Relaxed structures from a DFT study of Cl substituting for Si at the (103)[010] symmetric tilt grain boundary in C11b MoSi2

They can include metastable forms and reference structures, such as a clean host or a free molecule. Learned potentials proposed many of the starting structures, and made any amorphous part.

A periodic cell (ClMo60Si119), relaxed in r2SCAN with the first 15 atoms held:
180
Lattice="8.0044 6.1925 0 -8.0044 6.1925 0 0 0 24.2458" pbc="T T T"
Si -2.401 2.335 0
Si 0.8 2.334 0
Mo -4.002 4.344 0
Mo -0.8 4.344 0
Mo 2.401 4.343 0
Mo 5.603 4.344 0
Si -5.603 6.363 0
Si -2.401 6.364 0
Si 0.8 6.364 0
Si 4.002 6.364 0
Si 7.204 6.364 0
Si -4.002 8.527 0
Si -0.8 8.527 0
Si 2.401 8.527 0
Mo 0.8 10.536 0
Mo -0.78 1.863 2.016
Si -2.391 3.918 2.017
Si 0.811 3.918 2.017
Si 4.013 3.919 2.017
Si -7.192 5.998 2.015
Si -3.991 5.997 2.015
Si -0.789 5.997 2.015
Si 2.412 5.998 2.015
Si 5.614 5.998 2.015
Mo -5.583 8.056 2.015
Mo -2.381 8.055 2.015
Mo 0.82 8.056 2.016
Mo 4.022 8.055 2.016
Si -0.79 10.111 2.017
Si 2.412 10.11 2.017
Si 0.812 1.439 4.023
Si -3.991 3.525 4.048
Si -0.789 3.525 4.048
Si 2.413 3.525 4.046
Mo -5.591 5.582 4.03
Mo -2.39 5.582 4.03
Mo 0.811 5.582 4.03
Mo 4.013 5.584 4.031
Mo 7.216 5.584 4.031
Si -3.99 7.632 4.021
Si -0.791 7.632 4.021
Si 2.412 7.632 4.024
Si 5.614 7.633 4.023
Si -2.389 9.718 4.048
Si 0.813 9.717 4.046
Mo 0.813 3.1 6.048
Si -3.991 5.154 6.039
Si -0.79 5.155 6.039
Si 2.413 5.155 6.036
Si 5.614 5.157 6.039
Mo -3.994 9.294 6.046
Mo -0.787 9.294 6.046
Mo 2.409 9.293 6.049
Si 0.811 11.347 6.037
Si -0.787 1.048 6.064
Mo -2.39 3.101 6.052
Si -5.582 7.241 6.059
Si -2.39 7.237 6.067
Si 0.802 7.241 6.059
Si 4.011 7.24 6.064
Si -0.796 2.681 8.066
Si 2.413 2.678 8.056
Si 4.022 4.749 8.087
Si -5.587 4.761 8.08
Si -2.391 4.766 8.084
Si 0.805 4.762 8.079
Mo -7.185 6.813 8.064
Mo -3.99 6.814 8.069
Mo -0.792 6.815 8.069
Mo 2.403 6.814 8.063
Mo 5.614 6.818 8.063
Si -2.391 8.869 8.056
Si 0.809 8.871 8.057
Si 4.019 8.873 8.065
Si -0.8 10.942 8.088
Si 3.94 6.446 10.024
Si 7.282 6.446 10.026
Si -2.393 2.253 10.136
Si 0.829 2.299 10.089
Mo -3.985 4.35 10.075
Mo 2.424 4.329 10.092
Mo -0.784 4.351 10.076
Si -5.593 6.386 10.101
Si -2.393 6.387 10.103
Si 0.807 6.387 10.1
Si -3.995 8.468 10.092
Si -0.792 8.467 10.093
Si 2.39 8.491 10.089
Mo -2.389 10.507 10.054
Mo 0.808 10.521 10.1
Mo -0.74 1.923 12.123
Si 3.905 3.8 12.124
Si -2.402 3.87 12.123
Si 0.764 3.856 12.123
Cl 5.603 5.686 12.123
Si -7.248 6.022 12.125
Si -4.005 6.013 12.123
Si -0.797 6.012 12.123
Si 2.446 6.022 12.121
Mo -5.605 8.021 12.123
Mo 0.802 8.021 12.123
Mo -2.401 8.062 12.123
Mo 3.942 8.116 12.123
Si -0.704 9.993 12.122
Si 2.437 10.048 12.122
Si -2.409 2.253 14.11
Mo 2.395 4.329 14.146
Si -5.61 6.387 14.145
Si -2.409 6.388 14.143
Si 0.79 6.387 14.145
Si 0.812 2.299 14.156
Mo -4.017 4.352 14.169
Mo -0.816 4.35 14.171
Si 3.925 6.446 14.22
Si 7.267 6.446 14.221
Si -4.01 8.468 14.153
Si -0.807 8.468 14.153
Si 2.373 8.491 14.157
Mo -2.413 10.507 14.192
Mo 0.779 10.522 14.154
Mo 0.799 0.622 16.183
Si -0.817 2.681 16.18
Si 2.393 2.679 16.189
Si 4.002 4.749 16.158
Si -5.607 4.762 16.167
Si -2.411 4.766 16.162
Si 0.785 4.761 16.166
Mo -4.01 6.815 16.177
Mo -0.812 6.815 16.177
Mo 2.383 6.813 16.182
Mo 5.593 6.818 16.182
Si -2.411 8.87 16.189
Si 0.789 8.871 16.189
Si 3.998 8.873 16.18
Si -0.819 10.941 16.159
Si -0.809 1.048 18.182
Mo -2.412 3.101 18.194
Mo 0.792 3.1 18.197
Mo 3.989 3.101 18.199
Si -4.013 5.155 18.207
Si -0.812 5.155 18.207
Si 2.391 5.155 18.209
Si 5.592 5.158 18.207
Si -5.604 7.242 18.187
Si -2.412 7.238 18.179
Si 0.78 7.241 18.186
Si 3.989 7.24 18.182
Mo -0.808 9.294 18.2
Mo 2.388 9.293 18.198
Si 0.789 11.348 18.209
Si 0.79 1.44 20.222
Si -4.014 3.525 20.198
Si -0.812 3.525 20.198
Si 2.389 3.525 20.2
Mo -5.614 5.582 20.216
Mo -2.413 5.582 20.216
Mo 0.789 5.582 20.216
Mo 3.99 5.584 20.215
Mo 7.193 5.584 20.215
Si -4.012 7.632 20.224
Si -0.813 7.632 20.225
Si 2.39 7.632 20.223
Si 5.592 7.633 20.222
Si -2.413 9.718 20.197
Si 0.789 9.717 20.2
Mo -0.821 1.863 22.229
Mo 2.381 1.863 22.23
Si -2.412 3.918 22.229
Si 0.79 3.918 22.229
Si 3.992 3.919 22.229
Si -7.214 5.998 22.231
Si -4.013 5.997 22.231
Si -0.812 5.997 22.231
Si 2.39 5.998 22.231
Si 5.592 5.998 22.231
Mo -2.423 8.056 22.23
Mo 0.779 8.056 22.23
Mo 3.981 8.055 22.229
Si -0.811 10.111 22.229
Si 2.391 10.111 22.229

A periodic cell (ClMo60Si119), relaxed in r2SCAN with the first 15 atoms held:
180
Lattice="8.0044 6.1925 0 -8.0044 6.1925 0 0 0 24.2458" pbc="T T T"
Si -2.401 2.335 0
Si 0.8 2.334 0
Mo -4.002 4.344 0
Mo -0.8 4.344 0
Mo 2.401 4.343 0
Mo 5.603 4.344 0
Si -5.603 6.363 0
Si -2.401 6.364 0
Si 0.8 6.364 0
Si 4.002 6.364 0
Si 7.204 6.364 0
Si -4.002 8.527 0
Si -0.8 8.527 0
Si 2.401 8.527 0
Mo 0.8 10.536 0
Mo -0.795 1.864 2.013
Mo 2.405 1.864 2.013
Si -2.398 3.919 2.018
Si 0.803 3.919 2.018
Si 4.004 3.919 2.017
Si -7.2 5.998 2.015
Si -3.998 5.998 2.015
Si -0.797 5.998 2.016
Si 2.404 5.998 2.015
Si 5.606 5.998 2.015
Mo -2.398 8.056 2.01
Mo 0.806 8.056 2.01
Mo 4.008 8.056 2.012
Si -0.798 10.112 2.017
Si 2.405 10.112 2.017
Si 0.803 1.443 4.025
Si -3.998 3.528 4.046
Si -0.797 3.529 4.048
Si 2.403 3.528 4.046
Mo -5.599 5.585 4.026
Mo -2.398 5.585 4.027
Mo 0.802 5.585 4.027
Mo 4.004 5.585 4.025
Mo 7.207 5.586 4.024
Si -4.001 7.634 4.023
Si -0.798 7.635 4.022
Si 2.405 7.634 4.023
Si 5.607 7.635 4.024
Si -2.4 9.719 4.044
Si 0.805 9.719 4.044
Mo -2.397 3.109 6.046
Mo 0.801 3.109 6.046
Mo 3.996 3.106 6.039
Si -3.998 5.162 6.041
Si -0.798 5.163 6.043
Si 2.403 5.162 6.041
Si 5.605 5.159 6.035
Mo -0.798 9.296 6.028
Mo 2.412 9.298 6.039
Si 0.804 11.351 6.035
Si -0.797 1.049 6.066
Si -5.6 7.243 6.066
Si -2.398 7.245 6.066
Si 0.803 7.245 6.066
Si 4.005 7.243 6.066
Mo 0.801 0.631 8.058
Si -0.798 2.681 8.063
Si 2.4 2.682 8.063
Si -5.597 4.759 8.076
Si -2.398 4.77 8.088
Si 0.802 4.77 8.088
Si 4.001 4.759 8.075
Mo -4.002 6.818 8.063
Mo -0.798 6.83 8.078
Mo 2.406 6.819 8.063
Mo 5.608 6.823 8.058
Si -2.4 8.882 8.052
Si 0.804 8.883 8.052
Si 4.009 8.874 8.063
Si -0.797 10.945 8.066
Mo 5.547 4.369 9.996
Mo 0.863 10.562 9.997
Si -2.395 2.284 10.092
Si 0.798 2.284 10.092
Mo -3.976 4.349 10.097
Mo -0.796 4.339 10.089
Mo 2.382 4.349 10.096
Si -5.583 6.404 10.087
Si -2.396 6.415 10.102
Si 0.798 6.415 10.102
Si 3.986 6.404 10.087
Si 7.206 6.361 10.081
Si -3.993 8.493 10.094
Si -0.798 8.513 10.109
Si 2.397 8.493 10.094
Mo -0.8 1.845 12.132
Mo 2.406 1.884 12.12
Si -2.399 3.876 12.115
Si 0.8 3.876 12.114
Si 4.025 3.891 12.107
Si -3.994 6.05 12.12
Si -0.8 6.041 12.115
Si 2.394 6.05 12.12
Si -7.174 6.072 12.093
Si 5.573 6.072 12.093
Mo -2.416 8.024 12.137
Mo 0.816 8.024 12.137
Mo 3.997 8.076 12.12
Si 2.378 10.083 12.109
Cl -0.802 10.417 12.327
Si -2.418 2.295 14.147
Si 0.814 2.295 14.146
Mo -0.804 4.331 14.14
Si -5.613 6.388 14.136
Si -2.412 6.392 14.14
Si 0.808 6.392 14.139
Si 4.009 6.388 14.137
Si -4.003 8.48 14.143
Si 2.398 8.48 14.144
Mo -4.018 4.341 14.156
Mo 2.412 4.342 14.155
Mo 5.617 4.356 14.214
Si 7.203 6.443 14.211
Si -0.801 8.413 14.18
Mo 0.783 10.547 14.216
Mo 0.804 0.624 16.188
Si -0.803 2.683 16.183
Si 2.401 2.679 16.184
Si -5.588 4.765 16.182
Si -2.407 4.764 16.156
Si 0.802 4.764 16.156
Si 3.982 4.765 16.182
Mo -4.008 6.816 16.178
Mo -0.803 6.805 16.176
Mo 2.403 6.815 16.178
Mo 5.594 6.816 16.187
Si -2.406 8.877 16.198
Si 0.801 8.877 16.199
Si 3.998 8.871 16.184
Si -0.802 10.949 16.195
Si -0.803 1.049 18.182
Mo -2.403 3.102 18.196
Mo 0.798 3.102 18.196
Mo 3.995 3.101 18.204
Si -4.003 5.158 18.209
Si -0.803 5.155 18.206
Si 2.396 5.158 18.209
Si 5.598 5.158 18.216
Si -5.603 7.242 18.185
Si -2.404 7.237 18.179
Si 0.799 7.237 18.179
Si 3.997 7.242 18.185
Mo -0.803 9.295 18.209
Mo 2.404 9.294 18.204
Si 0.8 11.35 18.215
Si 0.797 1.441 20.223
Si -4.004 3.526 20.202
Si -0.803 3.526 20.198
Si 2.397 3.526 20.202
Mo -5.605 5.583 20.219
Mo -2.404 5.582 20.218
Mo 0.797 5.582 20.218
Mo 3.998 5.583 20.219
Mo 7.201 5.584 20.218
Si -4.004 7.633 20.225
Si -0.803 7.632 20.224
Si 2.398 7.633 20.225
Si 5.6 7.633 20.223
Si -2.406 9.717 20.203
Si 0.799 9.717 20.203
Mo -0.807 1.863 22.231
Mo 2.395 1.863 22.232
Si -2.404 3.919 22.23
Si 0.797 3.919 22.23
Si 3.999 3.919 22.231
Si -7.206 5.998 22.233
Si -4.004 5.998 22.233
Si -0.803 5.997 22.232
Si 2.397 5.998 22.233
Si 5.6 5.998 22.233
Mo -2.407 8.056 22.233
Mo 0.795 8.056 22.232
Mo 3.997 8.056 22.231
Si -0.803 10.112 22.231
Si 2.399 10.111 22.231

A periodic cell (ClMo60Si119), relaxed in r2SCAN with the first 15 atoms held:
180
Lattice="8.0044 6.1925 0 -8.0044 6.1925 0 0 0 24.2458" pbc="T T T"
Si -2.401 2.335 0
Si 0.8 2.334 0
Mo -4.002 4.344 0
Mo -0.8 4.344 0
Mo 2.401 4.343 0
Mo 5.603 4.344 0
Si -5.603 6.363 0
Si -2.401 6.364 0
Si 0.8 6.364 0
Si 4.002 6.364 0
Si 7.204 6.364 0
Si -4.002 8.527 0
Si -0.8 8.527 0
Si 2.401 8.527 0
Mo 0.8 10.536 0
Mo -0.773 1.862 2.017
Si -2.389 3.919 2.016
Si 0.814 3.917 2.017
Si 4.016 3.919 2.017
Si -7.188 5.998 2.017
Si -3.986 5.998 2.017
Si -0.785 5.997 2.016
Si 2.418 5.998 2.016
Si 5.619 5.998 2.017
Mo -5.575 8.056 2.019
Mo -2.374 8.056 2.019
Mo 0.83 8.054 2.016
Mo 4.031 8.055 2.02
Si -0.785 10.11 2.017
Si 2.418 10.112 2.016
Si 0.817 1.438 4.025
Si -3.985 3.525 4.049
Si -0.792 3.526 4.043
Si 2.416 3.527 4.045
Mo -5.585 5.585 4.033
Mo -2.385 5.584 4.033
Mo 0.816 5.581 4.034
Mo 4.019 5.58 4.037
Si -3.986 7.636 4.026
Si -0.784 7.631 4.024
Si 2.418 7.631 4.026
Si 5.619 7.631 4.026
Si -2.382 9.72 4.044
Si 0.828 9.72 4.042
Mo -0.782 11.774 4.034
Mo 0.808 3.103 6.045
Si -3.985 5.158 6.047
Si -0.784 5.156 6.038
Si 2.422 5.157 6.043
Si 5.616 5.157 6.043
Mo -0.772 9.296 6.042
Si 0.82 11.35 6.039
Si -0.789 1.044 6.068
Mo -2.387 3.1 6.054
Si -5.574 7.23 6.08
Si -2.394 7.231 6.075
Si 0.825 7.238 6.066
Si 4.02 7.241 6.072
Mo -3.983 9.296 6.054
Mo 2.421 9.293 6.054
Si 2.348 2.719 8.007
Si -2.311 8.915 7.998
Si -0.788 2.669 8.067
Si 4.016 4.75 8.097
Si -5.579 4.762 8.082
Si -2.39 4.756 8.08
Si 0.808 4.769 8.082
Mo -7.188 6.806 8.082
Mo -3.98 6.812 8.091
Mo -0.787 6.81 8.08
Mo 2.418 6.817 8.073
Mo 5.617 6.815 8.075
Si 0.822 8.866 8.064
Si 4.018 8.862 8.068
Si -0.776 10.964 8.083
Cl -3.951 8.345 10.019
Si -2.387 2.275 10.106
Si 0.827 2.271 10.102
Mo -3.975 4.344 10.106
Mo -0.775 4.312 10.082
Mo 2.367 4.397 10.095
Mo 5.672 4.388 10.088
Si -5.672 6.313 10.145
Si -2.297 6.297 10.133
Si 0.828 6.383 10.108
Si 4.014 6.397 10.113
Si 7.204 6.387 10.11
Si -0.783 8.468 10.097
Si 2.413 8.468 10.108
Mo 0.822 10.508 10.088
Mo -0.798 1.854 12.127
Si -2.397 3.86 12.127
Si 0.801 3.869 12.128
Si -7.23 6.011 12.144
Si -4.008 6.014 12.144
Si -0.781 6.015 12.136
Si 2.391 6.025 12.129
Si 5.612 6.023 12.126
Mo -2.404 8.033 12.12
Mo 0.791 8.047 12.127
Mo 4 8.054 12.131
Si -0.804 10.063 12.128
Si 2.393 10.053 12.13
Mo 2.38 1.842 12.16
Si 3.982 3.9 12.21
Si -2.413 2.284 14.149
Si 0.798 2.27 14.146
Mo -0.818 4.337 14.145
Si -2.411 6.395 14.143
Si -0.826 8.467 14.144
Mo -4.03 4.336 14.157
Mo 2.385 4.342 14.186
Mo 5.577 4.34 14.18
Si -5.626 6.394 14.151
Si 0.797 6.393 14.156
Si 3.987 6.392 14.151
Si 7.179 6.393 14.158
Si -4.019 8.474 14.168
Si 2.386 8.476 14.152
Mo 0.766 10.524 14.153
Mo 0.781 0.616 16.177
Si -0.815 2.672 16.183
Si 2.383 2.673 16.191
Si -5.621 4.758 16.161
Si -2.417 4.758 16.159
Si 0.782 4.762 16.169
Si 3.986 4.756 16.174
Mo -4.017 6.805 16.17
Mo -0.816 6.808 16.171
Mo 2.384 6.812 16.174
Mo 5.587 6.812 16.174
Si -2.417 8.866 16.189
Si 0.781 8.865 16.184
Si 3.985 8.867 16.183
Si -0.816 10.953 16.169
Si -0.818 1.044 18.178
Mo -2.417 3.099 18.192
Mo 0.782 3.099 18.195
Mo 3.986 3.099 18.198
Si -4.019 5.154 18.205
Si -0.819 5.154 18.206
Si 2.384 5.154 18.209
Si 5.585 5.154 18.209
Si -5.62 7.235 18.176
Si -2.419 7.235 18.176
Si 0.783 7.237 18.177
Si 3.985 7.239 18.178
Mo -0.817 9.291 18.195
Mo 2.384 9.292 18.193
Si 0.784 11.346 18.207
Si 0.784 1.439 20.221
Si -4.02 3.524 20.196
Si -0.818 3.524 20.197
Si 2.384 3.524 20.198
Mo -5.62 5.581 20.214
Mo -2.418 5.581 20.213
Mo 0.783 5.581 20.213
Mo 3.985 5.582 20.214
Mo 7.187 5.582 20.214
Si -4.019 7.631 20.222
Si -0.817 7.631 20.221
Si 2.384 7.632 20.221
Si 5.586 7.632 20.221
Si -2.418 9.717 20.198
Si 0.783 9.716 20.197
Mo -0.829 1.862 22.227
Mo 2.373 1.862 22.229
Si -2.416 3.918 22.228
Si 0.786 3.918 22.228
Si 3.988 3.918 22.229
Si -7.22 5.997 22.229
Si -4.018 5.997 22.229
Si -0.816 5.997 22.229
Si 2.385 5.998 22.23
Si 5.588 5.998 22.23
Mo -2.429 8.055 22.229
Mo 0.771 8.055 22.226
Mo 3.973 8.055 22.229
Si -0.815 10.11 22.228
Si 2.386 10.11 22.228

A periodic cell (ClMo60Si119), relaxed in r2SCAN with the first 15 atoms held:
180
Lattice="8.0044 6.1925 0 -8.0044 6.1925 0 0 0 24.2458" pbc="T T T"
Si -2.401 2.335 0
Si 0.8 2.334 0
Mo -4.002 4.344 0
Mo -0.8 4.344 0
Mo 2.401 4.343 0
Mo 5.603 4.344 0
Si -5.603 6.363 0
Si -2.401 6.364 0
Si 0.8 6.364 0
Si 4.002 6.364 0
Si 7.204 6.364 0
Si -4.002 8.527 0
Si -0.8 8.527 0
Si 2.401 8.527 0
Mo 0.8 10.536 0
Mo -0.799 1.864 2.019
Mo 2.404 1.865 2.019
Si -2.4 3.921 2.017
Si 0.801 3.92 2.016
Si 4.003 3.92 2.017
Si -7.202 6 2.014
Si -4 6.001 2.015
Si -0.799 6.001 2.015
Si 2.403 6 2.014
Si 5.605 6 2.016
Mo -2.399 8.057 2.023
Mo 0.801 8.057 2.019
Mo 4.004 8.056 2.019
Si -0.8 10.113 2.017
Si 2.403 10.113 2.016
Si 0.802 1.442 4.023
Si -4 3.527 4.046
Si -0.798 3.527 4.046
Si 2.402 3.53 4.044
Mo -5.6 5.585 4.034
Mo -2.399 5.585 4.038
Mo 0.801 5.585 4.034
Mo 4.003 5.582 4.037
Mo 7.207 5.582 4.037
Si -4.001 7.636 4.023
Si -0.798 7.636 4.023
Si 2.404 7.634 4.023
Si 5.605 7.632 4.023
Si -2.399 9.722 4.048
Si 0.804 9.722 4.045
Mo 0.806 3.104 6.05
Si -4.003 5.161 6.039
Si -0.796 5.161 6.039
Si 2.401 5.16 6.04
Si 5.605 5.162 6.04
Mo 2.4 9.296 6.05
Si 0.805 11.353 6.041
Si -0.796 1.048 6.07
Mo -2.399 3.096 6.056
Mo 4.001 3.102 6.056
Si -5.605 7.242 6.06
Si -2.399 7.244 6.065
Si 0.807 7.242 6.06
Si 4.002 7.241 6.07
Mo -0.796 9.295 6.056
Si -2.399 4.688 8.045
Si -2.399 8.919 8.036
Si -0.786 2.668 8.065
Si 2.393 2.683 8.051
Si -5.596 4.755 8.085
Si 0.798 4.755 8.085
Si 3.995 4.776 8.087
Mo -7.187 6.814 8.077
Mo -3.985 6.826 8.094
Mo -0.813 6.825 8.094
Mo 2.389 6.814 8.077
Mo 5.606 6.806 8.083
Si 0.814 8.876 8.051
Si 3.992 8.86 8.065
Si -0.789 10.968 8.087
Cl -2.401 6.558 10.025
Si -2.399 2.292 10.111
Si 0.793 2.296 10.103
Mo -4.049 4.306 10.085
Mo -0.746 4.306 10.086
Mo 2.405 4.365 10.091
Si -5.603 6.398 10.111
Si 0.804 6.398 10.111
Si 4 6.405 10.103
Si 7.21 6.405 10.103
Si 2.414 8.489 10.103
Si -4.096 8.574 10.078
Si -0.702 8.574 10.078
Mo -2.398 10.525 10.104
Mo 0.803 10.556 10.091
Mo -0.804 1.859 12.131
Si -2.401 3.927 12.144
Si 0.791 3.861 12.139
Si 4.005 3.859 12.131
Si -7.201 6.026 12.127
Si 2.4 6.026 12.127
Si 5.604 6.037 12.128
Mo -5.597 8.041 12.117
Mo -2.401 8.018 12.092
Mo 0.796 8.041 12.118
Mo 4.007 8.051 12.131
Si -0.803 10.05 12.132
Si 2.411 10.053 12.138
Si -4.017 5.958 12.187
Si -0.785 5.958 12.188
Mo 2.401 4.329 14.144
Si 4.001 6.389 14.148
Si 7.202 6.389 14.148
Si -3.992 8.455 14.136
Si -0.814 8.455 14.135
Mo -2.405 10.516 14.141
Mo 0.795 10.521 14.144
Si -2.403 2.277 14.151
Si 0.799 2.275 14.151
Mo -4.005 4.317 14.197
Mo -0.803 4.317 14.199
Si -5.607 6.38 14.155
Si -2.403 6.355 14.155
Si 0.802 6.38 14.156
Si 2.399 8.468 14.15
Si -0.802 2.661 16.194
Si 2.403 2.664 16.181
Si -5.609 4.749 16.169
Si -2.403 4.749 16.182
Si 0.803 4.748 16.169
Si 4.002 4.75 16.157
Mo -7.205 6.799 16.168
Mo -4.005 6.802 16.171
Mo -0.802 6.802 16.171
Mo 2.399 6.798 16.168
Mo 5.601 6.796 16.169
Si -2.403 8.855 16.178
Si 0.795 8.857 16.18
Si 4 8.854 16.194
Si -0.804 10.942 16.157
Si -0.802 1.036 18.177
Mo -2.403 3.091 18.198
Mo 0.802 3.092 18.194
Si -4.006 5.147 18.209
Si -0.801 5.147 18.209
Si 2.401 5.147 18.205
Si 5.601 5.147 18.204
Si -5.605 7.23 18.175
Si -2.403 7.23 18.176
Si 0.798 7.23 18.175
Si 4 7.229 18.177
Mo -4.003 9.285 18.189
Mo -0.803 9.285 18.189
Mo 2.395 9.284 18.194
Si 0.797 11.339 18.205
Si 0.799 1.434 20.221
Si -4.005 3.519 20.198
Si -0.801 3.519 20.198
Si 2.401 3.519 20.197
Mo -5.605 5.577 20.212
Mo -2.403 5.577 20.213
Mo 0.8 5.577 20.212
Mo 4.001 5.577 20.212
Mo 7.202 5.577 20.212
Si -4.004 7.627 20.22
Si -0.802 7.627 20.22
Si 2.399 7.626 20.22
Si 5.601 7.626 20.222
Si -2.403 9.712 20.195
Si 0.797 9.712 20.197
Mo -0.803 1.86 22.229
Mo 2.399 1.86 22.227
Si -2.402 3.916 22.228
Si 0.8 3.915 22.228
Si 4.001 3.915 22.227
Si -7.206 5.995 22.229
Si -4.004 5.995 22.229
Si -0.801 5.995 22.229
Si 2.4 5.995 22.229
Si 5.602 5.995 22.229
Mo -2.404 8.052 22.229
Mo 0.798 8.053 22.227
Mo 3.999 8.053 22.228
Si -0.802 10.108 22.227
Si 2.4 10.108 22.228

A slab (ClMo60Si119), relaxed in r2SCAN with the first 15 atoms held:
180
Lattice="8.0044 6.1925 0 -8.0044 6.1925 0 0 0 35.27" pbc="T T F"
Si -2.403 2.334 18.648
Si 0.799 2.334 18.648
Mo -4.004 4.343 18.646
Mo -0.802 4.343 18.646
Mo 2.4 4.343 18.646
Mo 5.601 4.343 18.646
Si -5.604 6.364 18.648
Si -2.403 6.364 18.648
Si 0.799 6.364 18.648
Si 4 6.364 18.648
Si 7.202 6.364 18.648
Si -4.004 8.526 18.648
Si -0.802 8.526 18.648
Si 2.4 8.526 18.648
Mo 0.799 10.535 18.646
Si -2.4 3.868 6.497
Si 0.802 3.868 6.497
Si 4.004 3.868 6.497
Si -0.799 10.06 6.497
Si 2.403 10.06 6.497
Mo -0.796 1.835 6.614
Si -7.204 6.069 6.579
Si -4.002 6.069 6.579
Si -0.8 6.069 6.579
Si 2.402 6.069 6.579
Si 5.604 6.069 6.579
Mo -5.599 8.028 6.614
Mo -2.397 8.028 6.614
Mo 0.805 8.028 6.614
Mo 4.007 8.028 6.614
Si -2.4 2.272 8.515
Si 0.802 2.272 8.515
Mo -4.003 4.356 8.53
Mo -0.801 4.356 8.53
Mo 2.401 4.356 8.53
Mo 5.603 4.356 8.53
Si -5.602 6.414 8.541
Si -2.4 6.414 8.541
Si 0.802 6.413 8.541
Si 4.003 6.413 8.541
Si 7.205 6.414 8.541
Si -4 8.464 8.515
Si -0.799 8.464 8.515
Si 2.403 8.464 8.515
Mo 0.8 10.549 8.53
Si -5.602 4.768 10.541
Si -2.401 4.768 10.541
Si 0.801 4.768 10.541
Si 4.003 4.768 10.541
Si -0.8 10.961 10.541
Mo 0.801 0.632 10.582
Si -0.8 2.689 10.564
Si 2.402 2.689 10.564
Mo -4.002 6.824 10.582
Mo -0.8 6.824 10.582
Mo 2.402 6.824 10.582
Mo 5.603 6.824 10.582
Si -2.401 8.882 10.564
Si 0.801 8.882 10.564
Si 4.003 8.882 10.564
Si -0.8 1.048 12.57
Mo -2.401 3.105 12.588
Mo 0.801 3.105 12.588
Mo 4.002 3.105 12.588
Si -4.002 5.161 12.594
Si -0.8 5.161 12.594
Si 2.402 5.161 12.594
Si 5.603 5.161 12.594
Si -5.602 7.241 12.57
Si -2.401 7.241 12.57
Si 0.801 7.241 12.57
Si 4.003 7.24 12.57
Mo -0.8 9.297 12.588
Mo 2.402 9.297 12.588
Si 0.801 11.354 12.594
Si 0.8 1.443 14.616
Si -4.002 3.528 14.59
Si -0.8 3.528 14.59
Si 2.402 3.528 14.59
Mo -5.603 5.584 14.613
Mo -2.401 5.584 14.612
Mo 0.801 5.584 14.613
Mo 4.002 5.584 14.613
Mo 7.204 5.584 14.613
Si -4.002 7.635 14.616
Si -0.8 7.635 14.616
Si 2.401 7.635 14.616
Si 5.603 7.635 14.617
Si -2.401 9.72 14.59
Si 0.801 9.72 14.59
Mo -0.799 1.863 16.629
Mo 2.402 1.863 16.629
Si -2.402 3.92 16.628
Si 0.8 3.92 16.627
Si 4.002 3.92 16.627
Si -7.204 5.997 16.628
Si -4.002 5.997 16.628
Si -0.801 5.997 16.629
Si 2.401 5.997 16.628
Si 5.603 5.997 16.629
Mo -2.4 8.056 16.629
Mo 0.802 8.056 16.629
Mo 4.003 8.056 16.629
Si -0.801 10.112 16.627
Si 2.401 10.112 16.627
Mo -0.806 1.862 20.66
Mo 2.397 1.862 20.659
Si -2.405 3.92 20.669
Si 0.799 3.92 20.67
Si 3.999 3.92 20.671
Si -7.207 5.997 20.669
Si -4.007 5.997 20.669
Si -0.802 5.997 20.669
Si 2.398 5.997 20.67
Si 5.6 5.998 20.67
Mo -2.406 8.056 20.659
Mo 0.795 8.055 20.659
Mo 3.998 8.055 20.66
Si -0.804 10.112 20.671
Si 2.396 10.113 20.67
Si 0.798 1.445 22.685
Si -4.007 3.53 22.702
Si -0.802 3.529 22.702
Si 2.398 3.523 22.709
Mo -5.612 5.584 22.682
Mo -2.405 5.583 22.671
Mo 0.802 5.584 22.682
Mo 3.998 5.587 22.683
Mo 7.202 5.587 22.683
Si -4.007 7.636 22.684
Si -0.802 7.636 22.684
Si 2.397 7.638 22.685
Si 5.6 7.634 22.685
Si -2.405 9.717 22.706
Si 0.797 9.716 22.709
Si -0.8 1.057 24.732
Mo -2.405 3.119 24.696
Mo 0.794 3.108 24.691
Mo 3.998 3.115 24.688
Si -4 5.177 24.701
Si -0.81 5.176 24.701
Si 2.401 5.172 24.707
Si 5.6 5.158 24.707
Si -5.599 7.241 24.746
Si -2.404 7.248 24.726
Si 0.79 7.241 24.746
Si 3.995 7.25 24.732
Mo -0.803 9.308 24.689
Mo 2.402 9.301 24.691
Si 0.794 11.364 24.708
Si -0.84 2.71 26.732
Si 2.393 2.716 26.724
Mo -4.035 6.839 26.687
Mo -0.773 6.838 26.688
Mo 5.6 6.822 26.712
Si 0.803 8.909 26.725
Si 4.035 8.902 26.732
Mo 0.788 0.647 26.781
Si 4.01 4.739 26.762
Si -5.588 4.753 26.755
Si -2.405 4.827 26.767
Si 0.78 4.752 26.755
Mo 2.407 6.84 26.779
Si -2.405 8.816 26.784
Si -0.816 10.931 26.763
Si -2.402 2.212 28.736
Si 0.764 2.426 28.664
Mo -3.931 4.321 28.691
Mo -0.878 4.322 28.69
Mo 2.382 4.349 28.651
Si -5.504 6.364 28.73
Si 0.697 6.363 28.729
Si -4.095 8.556 28.705
Si -0.713 8.557 28.705
Si 2.433 8.617 28.665
Mo -2.406 10.452 28.675
Mo 0.814 10.542 28.651
Si 4.053 6.345 28.781
Si 7.145 6.344 28.782
Cl -2.405 5.404 30.332
